Relaxed structures: Im-3m Na(100) on Pm-3m LaMg(100)

9 cells of Na(100) on 10 of LaMg(100), with [010] along [013]; the film is strained by −0.1% and −0.1% in the plane and +0.7% along its normal. The learned potential PET-MAD placed the film on the substrate, for up to three pairs of terminations. DFT then relaxed up to 6 Å on each side of the interface, with the rest of the substrate held and the rest of the film rigid, and the same atoms of each slab alone.

The interface (La30Mg30Na54), relaxed in r2SCAN+rVV10:
114
Lattice="3.9634 11.8903 0 -11.8903 3.9634 0 0 0 35.84" pbc="T T F"
La -7.931 3.962 6.876
La -3.967 3.962 6.876
La -0.004 3.962 6.876
La -7.931 7.925 6.876
La -3.967 7.925 6.876
La -0.004 7.925 6.876
La -7.931 11.889 6.876
La -3.967 11.889 6.876
La -0.004 11.889 6.876
La 3.96 11.889 6.876
Mg -5.947 1.981 8.72
Mg -1.983 1.981 8.72
Mg -9.91 5.945 8.72
Mg -5.947 5.945 8.72
Mg -1.983 5.944 8.72
Mg 1.98 5.945 8.72
Mg -5.947 9.908 8.72
Mg -1.983 9.908 8.72
Mg 1.98 9.908 8.72
Mg -5.947 13.871 8.72
La -0.005 0.001 10.689
La -7.932 3.964 10.689
La -3.968 3.964 10.689
La -0.005 3.964 10.689
La -7.932 7.928 10.689
La -3.968 7.928 10.689
La -0.005 7.928 10.689
La -7.932 11.891 10.689
La -3.968 11.891 10.689
La -0.005 11.891 10.689
Mg -1.982 2.02 12.644
Mg -9.913 5.949 12.633
Mg -1.99 5.915 12.623
Mg -5.955 5.964 12.613
Mg 1.952 5.965 12.6
Mg -5.936 9.877 12.582
Mg -1.98 9.919 12.623
Mg 1.985 9.894 12.619
Mg -1.973 13.838 12.632
Mg -5.957 13.896 12.61
La -7.917 3.951 14.523
La -7.931 7.979 14.508
La -7.916 11.871 14.487
La -4.012 11.853 14.484
La 0.005 0.018 14.559
La -4.019 3.968 14.573
La 0.023 4 14.58
La -3.962 7.904 14.551
La -0.032 7.93 14.553
La 0.048 11.873 14.556
Mg -9.811 6.013 16.529
Mg -2.053 13.689 16.545
Mg -5.926 13.831 16.54
Mg -1.941 2.091 16.6
Mg -6.088 6.02 16.623
Mg 1.992 6.037 16.623
Mg 2.104 9.826 16.597
Mg -5.981 9.913 16.596
Mg -2.048 9.99 16.573
Mg -2.008 5.809 16.691
Na -4.235 3.747 18.444
Na -7.934 3.865 18.415
Na -11.659 4.162 18.435
Na -4.102 7.907 18.437
Na -0.114 7.973 18.383
Na 0.183 11.771 18.392
Na -3.946 11.805 18.541
Na -8.135 8.09 18.593
Na -7.774 12.014 18.551
Na 0.086 3.928 18.842
Na -2.709 5.572 20.592
Na -6.545 5.992 20.617
Na 2.546 10.541 20.698
Na 1.804 6.878 20.801
Na -2.044 9.324 20.793
Na -6.005 9.981 20.811
Na -1.482 13.145 20.808
Na -5.298 13.967 20.948
Na -10.227 5.25 22.041
Na -2.107 2.19 22.135
Na -8.659 8.509 22.714
Na -6.149 3.624 22.929
Na -4.617 7.537 22.924
Na -7.585 12.514 22.918
Na -0.689 6.177 23.007
Na 0.351 10.113 23.005
Na -3.592 11.475 22.982
Na 0.483 3.499 24.907
Na -3.48 4.82 24.907
Na -7.444 6.141 24.907
Na 1.804 7.463 24.907
Na -2.159 8.784 24.907
Na -6.123 10.105 24.907
Na 3.125 11.426 24.907
Na -0.838 12.747 24.907
Na -4.802 14.068 24.907
Na -2.168 2.167 26.998
Na -6.131 3.489 26.998
Na -10.095 4.81 26.998
Na -0.846 6.131 26.998
Na -4.81 7.452 26.998
Na -8.773 8.773 26.998
Na 0.475 10.094 26.998
Na -3.489 11.415 26.998
Na -7.452 12.737 26.998
Na 0.477 3.492 29.119
Na -3.487 4.813 29.119
Na -7.45 6.134 29.119
Na 1.798 7.455 29.119
Na -2.166 8.777 29.119
Na -6.129 10.098 29.119
Na 3.119 11.419 29.119
Na -0.844 12.74 29.119
Na -4.808 14.061 29.119

The strained slab of Im-3m Na(100) alone (Na54), relaxed in r2SCAN+rVV10:
54
Lattice="3.9634 11.8903 0 -11.8903 3.9634 0 0 0 24" pbc="T T F"
Na -2.164 2.175 6.726
Na -6.127 3.499 6.729
Na -10.076 4.823 6.727
Na -0.833 6.145 6.729
Na -4.803 7.457 6.736
Na -8.755 8.782 6.724
Na 0.48 10.096 6.736
Na -3.477 11.423 6.736
Na -7.44 12.742 6.73
Na 0.484 3.498 8.887
Na -3.487 4.816 8.893
Na -7.453 6.141 8.903
Na 1.798 7.461 8.896
Na -2.17 8.78 8.896
Na -6.13 10.1 8.898
Na 3.123 11.424 8.885
Na -0.844 12.752 8.89
Na -4.804 14.073 8.897
Na -2.163 2.176 10.964
Na -6.123 3.5 10.975
Na -10.1 4.816 10.976
Na -0.846 6.133 10.97
Na -4.805 7.455 10.974
Na -8.773 8.784 10.975
Na 0.477 10.106 10.965
Na -3.483 11.423 10.967
Na -7.449 12.745 10.965
Na 0.479 3.497 13.063
Na -3.484 4.819 13.063
Na -7.447 6.14 13.063
Na 1.801 7.461 13.063
Na -2.163 8.782 13.063
Na -6.126 10.103 13.063
Na 3.122 11.424 13.063
Na -0.842 12.745 13.063
Na -4.805 14.067 13.063
Na -2.171 2.166 15.154
Na -6.135 3.487 15.154
Na -10.098 4.808 15.154
Na -0.85 6.129 15.154
Na -4.814 7.45 15.154
Na -8.777 8.771 15.154
Na 0.471 10.093 15.154
Na -3.492 11.414 15.154
Na -7.456 12.735 15.154
Na 0.473 3.49 17.276
Na -3.49 4.811 17.276
Na -7.454 6.132 17.276
Na 1.794 7.454 17.276
Na -2.169 8.775 17.276
Na -6.133 10.096 17.276
Na 3.115 11.417 17.276
Na -0.848 12.738 17.276
Na -4.811 14.059 17.276

The interface (La30Mg30Na54), relaxed in r2SCAN+rVV10:
114
Lattice="3.9634 11.8903 0 -11.8903 3.9634 0 0 0 35.84" pbc="T T F"
Mg -1.979 1.974 6.524
Mg -9.906 5.938 6.524
Mg -5.943 5.938 6.524
Mg -1.979 5.938 6.524
Mg -9.906 9.901 6.524
Mg -5.943 9.901 6.524
Mg -1.979 9.901 6.524
Mg 1.984 9.901 6.524
Mg -5.943 13.865 6.524
Mg -1.98 13.865 6.524
La -7.927 3.96 8.498
La -3.963 3.96 8.498
La 0 3.96 8.498
La -7.927 7.923 8.498
La -3.963 7.923 8.498
La 0 7.923 8.498
La -7.927 11.886 8.498
La -3.963 11.886 8.498
La 0 11.886 8.498
La -7.927 15.85 8.498
Mg -1.979 1.979 10.482
Mg -9.906 5.942 10.482
Mg -5.943 5.942 10.482
Mg -1.979 5.942 10.482
Mg -9.906 9.906 10.482
Mg -5.943 9.906 10.482
Mg -1.979 9.906 10.482
Mg 1.984 9.906 10.482
Mg -5.943 13.869 10.482
Mg -1.979 13.869 10.482
La -7.921 3.959 12.427
La -3.986 3.962 12.431
La -0.001 3.979 12.429
La -7.924 7.933 12.408
La -3.968 7.927 12.41
La 0.008 7.925 12.431
La -7.91 11.888 12.422
La -3.965 11.878 12.426
La -0.01 11.868 12.438
La -7.913 15.847 12.432
Mg -1.994 1.977 14.284
Mg -9.891 5.978 14.319
Mg -5.966 5.967 14.341
Mg -2.024 5.961 14.325
Mg -9.884 9.92 14.333
Mg -5.941 9.879 14.338
Mg -5.922 13.872 14.348
Mg -1.994 9.872 14.352
Mg 2.015 9.893 14.352
Mg -2.002 13.843 14.352
La -3.996 3.926 16.202
La -11.862 4.03 16.202
La -7.936 3.987 16.226
La -0.049 3.994 16.171
La 0.001 7.896 16.218
La -3.955 11.835 16.239
La -7.867 11.888 16.228
La 0.037 11.861 16.215
La -4 7.891 16.268
La -7.953 7.96 16.257
Na 2.271 10.031 18.789
Na -1.868 13.641 18.799
Na -2.232 5.651 18.89
Na -6.252 5.898 18.942
Na 1.954 6.211 18.897
Na -10.237 6.298 18.915
Na -1.863 9.605 18.925
Na -5.691 13.965 18.897
Na -5.9 9.933 18.952
Na -2.06 1.924 19.579
Na -4.234 7.58 21.064
Na -8.202 8.346 21.101
Na -3.49 11.571 21.076
Na -7.489 12.277 21.086
Na -9.28 4.448 21.309
Na -5.768 3.605 21.379
Na -0.314 6.338 21.354
Na 0.51 9.864 21.401
Na 3.425 11.421 22.833
Na 0.714 3.263 22.887
Na -2.986 4.664 23.032
Na -0.464 12.723 23.029
Na -5.809 9.97 23.259
Na -4.536 13.84 23.338
Na -6.975 6.11 23.355
Na 2.196 7.256 23.363
Na -1.978 8.756 23.352
Na -1.826 2.058 25.295
Na -5.789 3.379 25.295
Na -9.753 4.7 25.295
Na -0.505 6.021 25.295
Na -4.468 7.342 25.295
Na -8.431 8.664 25.295
Na 0.817 9.985 25.295
Na -3.147 11.306 25.295
Na -7.11 12.627 25.295
Na 0.808 3.368 27.386
Na -3.155 4.69 27.386
Na -7.119 6.011 27.386
Na 2.129 7.332 27.386
Na -1.834 8.653 27.386
Na -5.798 9.974 27.386
Na 3.45 11.295 27.386
Na -0.513 12.617 27.386
Na -4.476 13.938 27.386
Na -1.832 2.051 29.507
Na -5.796 3.372 29.507
Na -9.759 4.693 29.507
Na -0.511 6.014 29.507
Na -4.474 7.335 29.507
Na -8.438 8.656 29.507
Na 0.81 9.978 29.507
Na -3.153 11.299 29.507
Na -7.117 12.62 29.507
